Relaxed structures from a DFT study of an O vacancy holding one H in amorphous Ga2O3

They can include metastable forms and reference structures, such as a clean host or a free molecule. Learned potentials proposed many of the starting structures, and made any amorphous part.

A periodic cell (Ga72HO107, charge -1), relaxed in HSE06:
180
Lattice="12.8758 0 0 0 12.8758 0 0 0 12.8758" pbc="T T T"
O 12.67 6.242 0.043
O 1.808 0.903 0.08
O 12.823 3.105 0.095
Ga 1.052 7.689 0.133
O 2.539 8.978 0.211
Ga 11.047 9.496 0.207
O 1.226 11.16 0.321
O 2.654 3.756 0.401
O 7.809 6.254 0.352
Ga 11.255 2.192 0.707
Ga 3.816 7.823 0.741
O 2.488 6.559 0.811
Ga 1.441 2.451 0.918
O 8.208 12.134 0.907
O 12.053 0.48 1.023
O 12.676 8.899 0.969
Ga 6.897 10.815 1.052
O 4.751 1.308 1.157
Ga 4.946 3.176 1.229
O 10.652 4.369 1.206
Ga 6.629 7.468 1.221
O 6.718 3.776 1.411
O 7.542 9.095 1.395
O 9.482 2.04 1.453
Ga 12.148 5.397 1.526
Ga 2.602 5.032 1.916
O 10.357 9.398 1.934
Ga 1.199 10.393 2.007
O 4.835 8.53 2.129
O 5.506 11.403 2.084
Ga 8.777 0.498 2.177
O 0.763 4.81 2.458
Ga 5.445 0.322 2.588
O 11.69 2.37 2.633
O 3.872 3.668 2.641
O 11.382 6.729 2.585
O 6.265 6.386 2.718
Ga 11.891 8.482 2.7
O 2.738 10.958 2.71
O 1.494 2.296 2.79
Ga 11.948 0.179 2.863
O 7.125 1.023 2.921
Ga 7.056 4.718 2.909
Ga 8.789 9.302 2.872
Ga 9.989 3.227 2.991
O 0.902 8.754 3.101
Ga 4.286 10.202 3.065
O 12.806 11.341 3.127
O 8.852 4.761 3.193
O 3.344 6.183 3.323
O 10.141 12.73 3.268
Ga 0.069 3.384 3.559
Ga 10.11 6.028 3.742
Ga 4.888 7.267 3.746
O 8.863 7.581 3.658
O 7.969 10.71 3.651
Ga 3.087 2.369 3.82
O 4.236 0.844 3.89
O 11.214 4.404 4.096
O 6.376 3.649 4.272
O 9.222 2.113 4.353
O 3.741 8.713 4.425
O 11.352 9.146 4.412
Ga 1.956 8.355 4.526
O 12.187 0.844 4.623
Ga 7.383 2.023 4.602
O 6.187 8.307 4.689
O 4.697 11.07 4.741
Ga 12.618 10.46 4.784
Ga 10.308 0.666 5.051
Ga 3.179 5.516 5.06
Ga 7.707 7.422 5.114
O 2.145 1.337 5.242
Ga 7.649 11.532 5.242
O 3.086 3.716 5.262
O 0.417 3.833 5.341
Ga 3.578 12.578 5.281
O 6.808 0.395 5.434
O 4.945 6.019 5.531
O 10.769 6.486 5.45
O 1.856 6.789 5.495
O 1.075 9.48 5.71
Ga 5.197 9.565 5.722
Ga 10.523 8.271 5.817
Ga 0.547 0.225 5.931
Ga 11.861 4.947 5.907
O 7.758 5.715 5.891
Ga 6.259 4.534 5.972
O 2.01 11.862 6.005
O 9.245 12.161 5.968
O 12.045 11.64 6.067
O 8.727 8.488 6.21
Ga 1.653 2.81 6.261
O 7.234 2.863 6.436
O 6.778 10.397 6.459
O 10.319 1.444 6.846
O 4.474 0.075 6.888
Ga 6.121 1.05 7.056
O 0.345 1.614 7.208
O 4.552 8.637 7.19
Ga 1.831 10.331 7.23
O 12.833 5.97 7.305
Ga 1.451 7.011 7.331
O 11.226 9.138 7.25
O 11.13 4.12 7.459
Ga 4.975 6.831 7.613
Ga 7.498 9.121 7.638
Ga 9.305 0.082 7.656
Ga 8.242 6.023 7.739
O 3.068 6.134 7.706
O 5.348 4.796 7.752
O 6.874 7.311 7.785
Ga 11.644 10.888 7.788
H 5.296 2.075 7.944
O 2.383 3.154 7.931
Ga 11.45 2.357 8.023
Ga 8.325 2.733 7.979
O 7.706 0.862 8.116
O 0.54 11.317 8.159
O 9.88 6.591 8.259
O 1.404 8.618 8.25
O 3.384 10.716 8.259
Ga 3.518 4.501 8.361
Ga 3.813 12.502 8.52
O 7.834 4.423 8.567
Ga 11.533 5.627 8.642
O 10.483 12.048 8.689
Ga 10.492 8.443 8.839
O 8.853 9.218 8.896
Ga 4.538 9.325 9.028
O 6.378 9.912 9.147
Ga 1.458 2.112 9.183
O 9.674 2.344 9.171
O 2.267 0.411 9.279
O 12.519 2.31 9.531
O 11.829 7.395 9.509
O 4.77 7.474 9.501
Ga 6.129 4.109 9.581
O 11.625 9.979 9.646
Ga 0.392 8.982 9.838
Ga 0.998 12.011 9.768
O 5.182 12.725 9.773
O 4.146 4.422 10.029
O 12.234 5.018 10.299
Ga 5.86 1.685 10.385
Ga 7.787 9.738 10.362
O 1.481 10.428 10.538
Ga 10.758 11.674 10.623
O 1.717 3.158 10.718
O 6.616 5.473 10.799
O 4.175 9.855 10.8
O 12.565 12.668 10.817
Ga 5.872 7.137 10.902
Ga 9.171 2.005 10.954
O 8.979 10.934 10.97
Ga 12.674 3.385 11.085
Ga 5.158 11.376 11.062
O 7.412 1.027 11.206
O 0.597 7.848 11.248
O 7.506 8.095 11.155
Ga 11.849 6.67 11.281
O 4.212 1.822 11.368
O 10.034 5.85 11.441
O 9.876 0.353 11.45
Ga 3.423 3.568 11.514
O 10.757 2.84 11.768
O 8.289 3.552 11.895
Ga 8.257 12.379 11.902
Ga 8.885 7.171 11.991
O 10.392 8.222 11.988
Ga 2.599 10.447 11.995
O 6.661 11.027 12.041
O 3.841 11.841 12.29
Ga 9.848 4.341 12.42
O 11.33 11.091 12.363
O 5.033 4.115 12.528
Ga 6.859 4.588 12.504
Ga 12.805 12.281 12.624
Ga 3.565 0.702 12.687
O 5.331 7.368 12.697

A periodic cell (Ga72HO107, charge +1), relaxed in r2SCAN:
180
Lattice="12.8758 0 0 0 12.8758 0 0 0 12.8758" pbc="T T T"
O 0.036 2.959 0.047
Ga 11.123 9.492 0.002
O 1.823 0.676 0.061
Ga 1.189 7.542 0.106
O 2.89 3.32 0.206
O 2.595 8.856 0.151
O 8.014 6.293 0.275
O 1.016 11.02 0.454
O 12.608 8.57 0.711
Ga 11.3 2.253 0.758
Ga 3.932 7.862 0.803
Ga 1.488 2.269 0.917
Ga 4.723 3.21 0.871
O 8.355 12.12 0.924
O 4.75 1.294 0.981
O 12.052 0.49 1.061
O 2.67 6.535 1.092
O 10.846 4.314 1.21
Ga 6.831 7.444 1.168
Ga 7.027 10.833 1.196
O 6.382 4.071 1.275
O 7.675 9.079 1.286
O 9.516 2.102 1.459
Ga 12.314 5.378 1.532
O 10.527 9.455 1.791
Ga 8.842 0.528 2.139
O 4.882 8.727 2.133
O 5.593 11.491 2.131
Ga 1.282 10.632 2.23
Ga 2.714 5.186 2.368
Ga 5.492 0.436 2.475
O 3.866 3.711 2.523
O 11.48 6.698 2.533
Ga 11.986 8.465 2.531
O 0.875 4.808 2.593
O 2.875 11.29 2.605
O 11.719 2.322 2.701
O 6.352 6.483 2.701
Ga 8.977 9.25 2.7
O 7.168 1.173 2.751
O 1.543 2.228 2.769
Ga 11.943 0.26 2.919
Ga 7.026 4.723 2.854
O 8.858 4.752 2.98
O 0.989 8.87 2.957
Ga 9.982 3.204 3.054
Ga 4.324 10.389 3.092
O 12.833 11.44 3.249
O 10.135 12.768 3.312
O 8.026 10.602 3.434
O 8.927 7.551 3.466
Ga 0.132 3.312 3.586
Ga 10.129 6.006 3.649
Ga 4.938 7.472 3.594
O 3.659 6.144 3.71
Ga 3.171 2.414 3.787
O 4.421 0.98 3.879
O 11.187 4.388 4.062
O 6.558 3.643 4.293
O 11.391 9.086 4.297
O 3.734 8.868 4.357
Ga 7.359 1.914 4.515
O 9.211 2.135 4.45
Ga 1.97 8.4 4.468
O 12.201 0.824 4.711
O 6.155 8.221 4.77
Ga 12.543 10.421 4.809
O 4.706 11.177 4.809
Ga 7.795 7.448 4.941
O 6.962 0.138 5.138
Ga 10.319 0.667 5.12
Ga 7.873 11.35 5.068
O 2.278 1.292 5.154
O 3.033 3.735 5.225
Ga 3.609 12.717 5.282
O 0.344 3.688 5.378
O 10.768 6.461 5.388
O 1.837 6.83 5.39
Ga 3.323 5.529 5.499
O 7.987 5.748 5.638
O 1.073 9.479 5.666
Ga 5.232 9.628 5.702
Ga 10.621 8.241 5.77
Ga 0.573 0.065 5.935
Ga 11.804 4.875 5.852
O 9.375 11.994 5.931
Ga 6.629 4.379 6.038
O 8.815 8.586 5.996
O 2.128 11.83 6.039
O 12.069 11.565 6.133
Ga 1.692 2.728 6.232
O 5.157 5.622 6.159
O 6.864 10.403 6.34
O 6.701 2.39 6.523
Ga 6.331 0.525 6.807
O 10.236 1.314 6.923
O 4.534 0.249 6.984
O 0.544 1.416 7.148
O 4.611 8.57 7.092
O 12.789 5.893 7.211
Ga 1.331 7.031 7.178
O 11.368 9.007 7.232
Ga 1.912 10.278 7.195
O 10.913 4.182 7.4
O 2.889 5.967 7.47
Ga 8.416 5.973 7.515
Ga 7.68 9.126 7.493
Ga 5.282 6.861 7.553
Ga 9.311 12.742 7.649
O 7.097 7.313 7.658
O 7.485 4.402 7.781
Ga 11.741 10.768 7.857
O 2.185 3.103 7.997
O 7.62 0.399 8.109
Ga 10.756 2.52 8.176
O 1.509 8.557 8.188
O 0.642 11.224 8.171
O 3.5 10.63 8.251
Ga 7.442 2.566 8.416
O 9.891 6.56 8.366
H 5.2 3.414 8.454
O 4.871 4.311 8.636
Ga 2.955 4.586 8.611
Ga 11.536 5.577 8.58
Ga 3.836 12.43 8.563
O 9.061 9.285 8.737
O 10.596 11.993 8.722
Ga 1.067 1.792 8.885
Ga 10.647 8.389 8.913
Ga 4.686 9.257 8.878
O 6.54 9.798 8.952
O 2.274 0.283 9.245
O 9.15 2.511 9.235
O 12.101 2.16 9.346
O 4.811 7.259 9.336
O 11.986 7.25 9.492
O 11.812 9.825 9.622
Ga 0.545 8.831 9.811
Ga 1.062 11.872 9.808
O 5.23 12.444 9.815
Ga 5.87 1.413 10.234
O 12.306 4.8 10.16
Ga 8.005 9.754 10.181
O 3.155 4.753 10.449
Ga 5.03 4.835 10.457
O 1.352 2.582 10.563
O 1.626 10.298 10.572
Ga 10.712 11.886 10.645
O 8.882 11.194 10.749
O 4.706 9.368 10.786
O 12.654 12.691 10.799
O 6.474 5.804 10.882
Ga 5.819 7.635 10.915
Ga 12.469 3.1 10.974
O 4.106 1.611 11.089
Ga 9.039 2.115 11.082
O 7.565 8.226 11.094
Ga 5.225 11.103 11.131
Ga 12.244 6.373 11.181
O 0.88 7.609 11.151
Ga 2.927 3.072 11.275
O 7.321 1.133 11.372
O 9.829 0.485 11.512
O 10.352 6.037 11.631
O 10.125 8.662 11.638
O 10.734 2.9 11.772
O 5.325 3.767 11.949
O 8.386 3.755 11.907
Ga 8.996 7.301 11.898
Ga 8.18 12.428 11.935
Ga 2.372 10.443 12.221
O 6.666 11.148 12.213
O 3.779 11.626 12.187
O 11.333 11.17 12.284
Ga 9.963 4.482 12.484
Ga 6.937 4.728 12.451
Ga 3.597 0.542 12.569
Ga 12.813 12.35 12.636
O 5.419 7.357 12.775
O 0.146 5.95 12.855

A periodic cell (Ga72HO107, charge +1), relaxed in HSE06:
180
Lattice="12.8758 0 0 0 12.8758 0 0 0 12.8758" pbc="T T T"
O 0.041 2.952 0.045
Ga 11.114 9.485 0.023
O 1.835 0.685 0.072
Ga 1.178 7.55 0.099
O 2.588 8.854 0.125
O 2.899 3.315 0.201
O 7.997 6.299 0.268
O 1.003 11.03 0.458
O 12.611 8.581 0.727
Ga 11.31 2.261 0.772
Ga 3.921 7.871 0.793
Ga 1.496 2.272 0.918
Ga 4.726 3.205 0.875
O 8.344 12.136 0.924
O 4.755 1.294 0.992
O 12.047 0.492 1.067
O 2.663 6.547 1.096
O 10.856 4.314 1.2
Ga 6.817 7.452 1.157
Ga 7.024 10.845 1.2
O 6.376 4.084 1.281
O 7.658 9.087 1.297
O 9.528 2.109 1.475
Ga 12.314 5.385 1.531
O 10.526 9.448 1.808
Ga 8.839 0.539 2.137
O 4.868 8.725 2.127
Ga 1.271 10.633 2.232
O 5.602 11.495 2.151
Ga 2.716 5.199 2.371
Ga 5.493 0.439 2.488
O 3.857 3.719 2.515
O 11.483 6.698 2.536
Ga 11.989 8.463 2.543
O 0.876 4.817 2.586
O 2.876 11.268 2.568
O 11.728 2.324 2.71
O 6.353 6.489 2.691
Ga 8.968 9.248 2.697
O 7.169 1.175 2.761
O 1.55 2.248 2.768
Ga 11.935 0.256 2.925
Ga 7.033 4.733 2.852
O 8.865 4.752 2.981
O 0.987 8.88 2.972
Ga 9.989 3.205 3.063
Ga 4.319 10.391 3.091
O 12.833 11.441 3.258
O 10.128 12.784 3.311
O 8.041 10.607 3.438
O 8.929 7.555 3.47
Ga 0.14 3.325 3.579
Ga 10.132 6.006 3.646
Ga 4.94 7.477 3.584
O 3.664 6.149 3.714
Ga 3.172 2.424 3.789
O 4.414 0.984 3.88
O 11.19 4.391 4.059
O 6.573 3.655 4.296
O 3.742 8.872 4.346
O 11.412 9.08 4.306
Ga 7.363 1.923 4.519
O 9.213 2.141 4.457
Ga 1.981 8.411 4.474
O 12.192 0.807 4.716
O 6.155 8.218 4.763
Ga 12.554 10.418 4.815
O 4.685 11.179 4.811
Ga 7.797 7.454 4.94
O 6.963 0.149 5.145
Ga 10.316 0.676 5.122
Ga 7.877 11.365 5.062
O 2.288 1.306 5.155
O 3.027 3.748 5.221
Ga 3.604 12.73 5.294
O 0.344 3.69 5.37
O 10.765 6.456 5.381
O 1.859 6.848 5.402
Ga 3.327 5.536 5.504
O 7.977 5.757 5.636
O 1.095 9.498 5.665
Ga 5.243 9.634 5.687
Ga 11.805 4.873 5.849
Ga 10.624 8.234 5.762
Ga 0.561 0.064 5.947
O 9.373 12.013 5.927
Ga 6.628 4.387 6.04
O 8.824 8.583 5.99
O 12.077 11.553 6.142
O 2.121 11.85 6.051
Ga 1.691 2.734 6.226
O 5.154 5.622 6.179
O 6.878 10.398 6.319
O 6.699 2.4 6.522
Ga 6.329 0.541 6.809
O 10.247 1.311 6.932
O 4.537 0.248 6.992
O 0.549 1.423 7.142
O 4.628 8.588 7.08
O 12.786 5.899 7.202
Ga 1.336 7.024 7.185
O 11.367 9.004 7.22
Ga 1.91 10.288 7.203
O 10.932 4.174 7.401
O 2.878 5.951 7.475
Ga 8.418 5.976 7.504
Ga 5.3 6.887 7.542
Ga 7.692 9.131 7.481
O 7.11 7.32 7.643
Ga 9.315 12.747 7.646
O 7.495 4.404 7.772
Ga 11.739 10.758 7.861
O 2.184 3.104 7.989
O 7.627 0.414 8.097
Ga 10.76 2.521 8.18
O 1.498 8.555 8.185
O 0.635 11.217 8.182
O 9.898 6.549 8.346
O 3.499 10.63 8.251
Ga 7.449 2.572 8.41
H 5.194 3.368 8.463
O 4.88 4.266 8.642
Ga 2.975 4.572 8.608
Ga 11.543 5.571 8.574
Ga 3.829 12.428 8.566
O 9.069 9.265 8.733
O 10.576 11.967 8.723
Ga 1.071 1.798 8.877
Ga 10.656 8.372 8.887
Ga 4.708 9.27 8.868
O 6.559 9.806 8.933
O 2.262 0.279 9.238
O 9.151 2.516 9.236
O 12.106 2.158 9.344
O 4.83 7.286 9.316
O 11.978 7.234 9.489
O 11.811 9.803 9.612
Ga 0.548 8.834 9.809
Ga 1.051 11.874 9.813
O 5.217 12.442 9.82
Ga 5.865 1.404 10.238
O 12.293 4.793 10.164
Ga 8.01 9.735 10.167
O 3.178 4.723 10.444
Ga 5.049 4.772 10.461
O 1.349 2.583 10.556
O 1.616 10.306 10.581
Ga 10.69 11.873 10.646
O 4.731 9.377 10.77
O 8.867 11.173 10.763
O 12.638 12.67 10.808
O 6.446 5.792 10.896
Ga 5.814 7.627 10.908
Ga 12.467 3.093 10.973
O 4.105 1.602 11.099
Ga 9.035 2.109 11.078
O 0.856 7.613 11.15
O 7.566 8.207 11.072
Ga 5.217 11.107 11.142
Ga 12.232 6.368 11.177
Ga 2.919 3.054 11.277
O 7.322 1.128 11.362
O 9.811 0.473 11.493
O 10.341 6.025 11.626
O 10.119 8.645 11.676
O 10.738 2.882 11.777
O 8.393 3.749 11.914
Ga 8.989 7.288 11.894
Ga 8.168 12.423 11.933
O 5.354 3.73 11.956
Ga 2.356 10.455 12.23
O 6.649 11.169 12.229
O 3.769 11.627 12.189
O 11.311 11.157 12.286
Ga 9.975 4.467 12.475
Ga 6.944 4.719 12.458
Ga 3.602 0.541 12.585
Ga 12.775 12.334 12.642
O 5.41 7.379 12.767
O 0.13 5.967 12.855

A periodic cell (Ga72HO107, charge +1), relaxed in r2SCAN:
180
Lattice="12.8758 0 0 0 12.8758 0 0 0 12.8758" pbc="T T T"
O 1.813 0.781 0.062
O 0.081 3.053 0.066
O 3.047 3.438 0.136
Ga 1.092 7.645 0.119
Ga 10.949 9.501 0.127
O 2.547 8.893 0.214
O 7.89 6.242 0.325
O 1.196 11.052 0.375
Ga 11.339 2.208 0.728
Ga 3.861 7.801 0.774
O 12.5 8.649 0.775
Ga 1.58 2.396 0.861
O 2.571 6.488 0.903
O 8.204 12.13 0.89
O 12.055 0.464 1.046
Ga 4.741 3.166 1.027
O 4.684 1.268 1.129
Ga 6.915 10.786 1.082
O 10.79 4.33 1.236
Ga 6.683 7.425 1.201
O 6.293 4.213 1.336
O 9.514 2.069 1.434
O 7.558 9.057 1.378
Ga 12.225 5.445 1.542
O 10.381 9.445 1.916
Ga 8.796 0.509 2.12
O 4.811 8.624 2.141
O 5.556 11.431 2.142
Ga 2.625 5.211 2.228
Ga 1.294 10.626 2.152
O 0.804 4.849 2.54
Ga 5.456 0.363 2.565
O 3.806 3.768 2.563
O 11.395 6.741 2.57
Ga 11.91 8.513 2.605
O 1.546 2.306 2.725
O 11.713 2.326 2.667
O 7.126 1.155 2.772
O 6.311 6.516 2.806
Ga 8.82 9.24 2.836
O 2.822 11.252 2.807
Ga 11.919 0.261 2.909
Ga 6.98 4.785 2.917
Ga 9.978 3.229 2.986
O 0.941 8.882 2.966
O 8.804 4.756 3.067
Ga 4.302 10.321 3.137
O 12.807 11.443 3.2
O 10.1 12.773 3.298
Ga 0.1 3.361 3.542
O 3.382 6.314 3.529
O 7.999 10.653 3.594
Ga 10.085 6.018 3.698
Ga 4.898 7.431 3.739
O 8.854 7.547 3.656
Ga 3.128 2.449 3.793
O 4.373 0.997 3.934
O 11.175 4.397 4.056
O 6.374 3.661 4.271
O 9.181 2.176 4.396
O 3.722 8.867 4.434
O 11.371 9.105 4.384
Ga 7.336 2.007 4.485
Ga 1.935 8.442 4.471
O 12.125 0.877 4.718
O 6.177 8.374 4.758
Ga 12.531 10.48 4.802
O 4.709 11.198 4.856
Ga 10.239 0.7 5.085
Ga 7.678 7.395 5.116
O 6.923 0.267 5.242
O 2.185 1.365 5.153
O 3.081 3.801 5.232
Ga 7.756 11.4 5.206
O 0.383 3.802 5.323
Ga 3.171 5.638 5.307
Ga 3.575 12.732 5.286
O 10.71 6.451 5.441
O 1.75 6.898 5.453
O 4.995 6.043 5.656
O 1.082 9.581 5.656
Ga 10.513 8.246 5.808
Ga 5.194 9.653 5.796
Ga 11.811 4.915 5.864
O 7.735 5.646 5.881
Ga 0.527 0.189 5.96
Ga 6.188 4.495 5.992
O 9.305 12.082 5.994
O 12.038 11.635 6.125
O 2.084 11.966 6.12
Ga 1.682 2.826 6.205
O 8.71 8.473 6.205
O 6.906 2.637 6.508
O 6.811 10.439 6.523
Ga 6.279 0.802 6.864
O 10.066 1.502 6.906
O 4.502 0.426 6.977
O 0.406 1.595 7.182
O 4.553 8.603 7.181
Ga 1.866 10.346 7.209
O 12.788 5.926 7.262
Ga 1.356 7.035 7.281
O 11.245 9.077 7.254
O 11.02 4.114 7.419
O 2.982 6.034 7.501
Ga 5.024 6.799 7.561
Ga 8.246 5.97 7.72
Ga 7.51 9.095 7.687
Ga 9.289 12.821 7.699
O 5.278 4.712 7.794
O 6.894 7.267 7.803
Ga 11.678 10.821 7.838
O 2.387 3.096 7.893
Ga 8.231 2.618 7.955
O 7.64 0.712 8.128
Ga 11.175 2.401 8.117
O 1.432 8.611 8.221
O 3.467 10.703 8.181
O 0.568 11.265 8.185
O 9.849 6.554 8.328
Ga 3.434 4.49 8.368
O 7.772 4.34 8.488
Ga 3.815 12.482 8.511
Ga 11.49 5.596 8.589
O 10.599 12.104 8.713
Ga 1.261 1.94 8.915
Ga 10.526 8.411 8.895
O 8.895 9.204 8.905
Ga 4.547 9.245 9.006
O 2.25 0.342 9.225
O 9.534 2.354 9.245
O 6.388 9.819 9.202
O 4.692 7.345 9.441
O 12.34 2.143 9.467
Ga 6.04 4.009 9.505
O 11.882 7.319 9.512
O 11.66 9.905 9.651
O 5.261 12.54 9.698
Ga 0.433 8.93 9.828
Ga 1 11.964 9.802
O 4.058 4.291 10.057
Ga 5.811 1.496 10.222
O 12.241 4.853 10.191
Ga 7.892 9.677 10.431
O 1.554 2.917 10.523
O 1.481 10.377 10.571
O 8.872 11.186 10.69
Ga 10.732 11.789 10.663
O 6.453 5.341 10.817
O 4.16 9.709 10.785
Ga 5.808 7.075 10.857
O 12.591 12.679 10.852
Ga 12.62 3.196 11.027
O 7.428 7.974 11.042
Ga 5.207 11.197 11.02
O 4.096 1.489 11.138
Ga 9.171 2.073 11.056
Ga 3.224 3.128 11.19
Ga 12.179 6.441 11.181
O 0.779 7.704 11.167
O 7.326 1.108 11.297
O 9.851 0.438 11.567
O 10.292 6.072 11.664
O 10.835 2.88 11.784
O 9.801 8.762 11.832
O 8.461 3.667 11.934
Ga 8.199 12.414 11.886
Ga 8.882 7.239 11.968
Ga 2.609 10.354 12.007
O 6.699 10.939 12.057
O 5.737 3.121 12.172
H 6.332 2.351 12.295
O 11.311 11.124 12.349
O 3.906 11.678 12.31
Ga 10.023 4.453 12.449
Ga 6.974 4.609 12.48
Ga 3.573 0.537 12.66
O 5.344 7.251 12.721
Ga 12.833 12.261 12.662
O 0.024 6.049 12.868

A periodic cell (Ga72HO107, charge +1), relaxed in HSE06:
180
Lattice="12.8758 0 0 0 12.8758 0 0 0 12.8758" pbc="T T T"
O 0.082 3.057 0.038
O 1.821 0.804 0.053
O 3.049 3.438 0.119
Ga 1.089 7.651 0.115
Ga 10.969 9.497 0.148
O 2.544 8.899 0.197
O 7.896 6.252 0.33
O 1.191 11.066 0.359
Ga 11.36 2.225 0.741
Ga 3.853 7.826 0.789
O 12.529 8.674 0.805
Ga 1.576 2.409 0.851
O 2.573 6.506 0.915
O 8.228 12.114 0.894
O 12.073 0.475 1.037
Ga 4.741 3.168 1.008
O 4.696 1.274 1.115
Ga 6.923 10.79 1.093
O 10.807 4.319 1.217
Ga 6.694 7.426 1.209
O 6.3 4.199 1.348
O 9.542 2.064 1.443
O 7.555 9.06 1.388
Ga 12.228 5.441 1.541
O 10.382 9.419 1.925
Ga 8.835 0.494 2.106
Ga 1.286 10.593 2.127
O 5.564 11.437 2.142
Ga 2.63 5.224 2.234
O 4.802 8.638 2.157
Ga 5.475 0.368 2.544
O 3.811 3.778 2.539
O 0.811 4.853 2.533
O 11.393 6.731 2.566
Ga 11.916 8.498 2.618
O 7.158 1.138 2.741
O 1.565 2.33 2.709
O 11.734 2.333 2.67
O 6.308 6.502 2.797
Ga 8.821 9.229 2.843
O 2.815 11.222 2.769
Ga 11.945 0.233 2.89
Ga 6.992 4.775 2.926
Ga 10.002 3.216 3.005
O 0.949 8.865 2.982
O 8.817 4.741 3.065
Ga 4.301 10.332 3.136
O 12.802 11.401 3.175
O 10.131 12.772 3.288
Ga 0.123 3.361 3.541
O 3.402 6.314 3.533
O 8.003 10.645 3.594
Ga 10.089 6.011 3.699
Ga 4.904 7.44 3.725
O 8.843 7.531 3.657
Ga 3.153 2.451 3.773
O 4.401 0.998 3.905
O 11.182 4.398 4.056
O 6.433 3.636 4.298
Ga 7.376 1.986 4.432
O 9.212 2.153 4.409
O 3.731 8.868 4.441
O 11.377 9.087 4.387
Ga 1.947 8.444 4.48
O 12.185 0.835 4.678
O 6.173 8.344 4.771
Ga 12.538 10.462 4.79
O 4.703 11.197 4.846
Ga 10.302 0.675 5.086
O 2.252 1.367 5.116
Ga 7.682 7.38 5.13
O 6.923 0.306 5.227
O 3.077 3.812 5.21
Ga 7.758 11.413 5.194
O 0.383 3.779 5.325
Ga 3.184 5.639 5.304
Ga 3.577 12.744 5.271
O 10.718 6.446 5.433
O 1.774 6.898 5.457
O 5.001 6.009 5.679
O 1.083 9.574 5.657
Ga 10.521 8.234 5.811
Ga 5.189 9.645 5.782
Ga 11.817 4.904 5.863
O 7.733 5.639 5.913
Ga 0.528 0.152 5.96
Ga 6.193 4.484 6.02
O 9.287 12.099 5.973
O 12.031 11.616 6.106
O 2.084 11.95 6.084
Ga 1.708 2.801 6.185
O 8.719 8.472 6.19
O 6.81 10.435 6.489
O 6.802 2.683 6.638
Ga 6.256 0.824 6.835
O 10.275 1.38 6.891
O 4.496 0.408 6.971
O 0.522 1.554 7.147
O 12.789 5.934 7.25
O 4.558 8.611 7.184
Ga 1.854 10.353 7.205
Ga 1.358 7.04 7.277
O 11.24 9.078 7.252
O 11.003 4.15 7.421
O 2.978 6.063 7.528
Ga 5.027 6.81 7.572
Ga 8.243 5.995 7.74
Ga 7.518 9.108 7.654
Ga 9.301 12.866 7.668
O 5.258 4.767 7.845
O 6.895 7.295 7.779
Ga 11.659 10.825 7.827
O 2.386 3.121 7.884
O 7.618 0.684 8.095
Ga 11.043 2.461 8.144
Ga 7.888 2.64 8.241
O 1.414 8.617 8.213
O 3.454 10.707 8.175
O 0.552 11.28 8.166
O 9.853 6.573 8.324
Ga 3.414 4.511 8.368
Ga 3.804 12.482 8.508
O 7.721 4.446 8.618
Ga 11.497 5.617 8.58
O 10.524 12.035 8.716
Ga 1.243 1.937 8.874
Ga 10.53 8.417 8.89
O 8.893 9.197 8.884
Ga 4.554 9.263 8.998
O 2.244 0.341 9.228
O 9.423 2.344 9.234
O 6.394 9.833 9.177
O 12.306 2.181 9.403
O 11.881 7.322 9.51
O 4.721 7.373 9.457
Ga 5.977 4.13 9.57
O 11.664 9.904 9.645
O 5.242 12.55 9.706
Ga 0.43 8.93 9.823
Ga 0.989 11.964 9.787
O 4.033 4.274 10.061
O 12.237 4.861 10.187
Ga 5.809 1.484 10.255
Ga 7.875 9.667 10.38
O 1.531 2.89 10.494
O 1.48 10.381 10.553
Ga 10.719 11.745 10.652
O 4.166 9.729 10.773
O 8.876 11.116 10.761
O 12.574 12.664 10.835
O 6.387 5.381 10.912
Ga 5.803 7.132 10.9
Ga 12.605 3.19 10.992
Ga 5.191 11.217 11.036
O 4.103 1.501 11.141
Ga 9.166 2.051 11.078
O 7.447 7.993 11.063
Ga 3.186 3.11 11.181
Ga 12.163 6.446 11.18
O 0.759 7.713 11.171
O 7.327 1.092 11.308
O 9.831 0.406 11.533
O 10.279 6.038 11.639
O 10.832 2.857 11.769
O 9.9 8.691 11.838
O 8.463 3.657 11.944
Ga 8.192 12.387 11.894
Ga 8.901 7.233 11.975
Ga 2.592 10.365 11.998
O 6.669 10.989 12.084
O 5.768 3.111 12.172
H 6.362 2.348 12.304
O 3.879 11.691 12.299
Ga 10.034 4.433 12.437
O 11.306 11.116 12.352
Ga 6.991 4.609 12.512
Ga 12.812 12.255 12.645
Ga 3.572 0.545 12.664
O 5.347 7.31 12.745
O 0.006 6.074 12.872
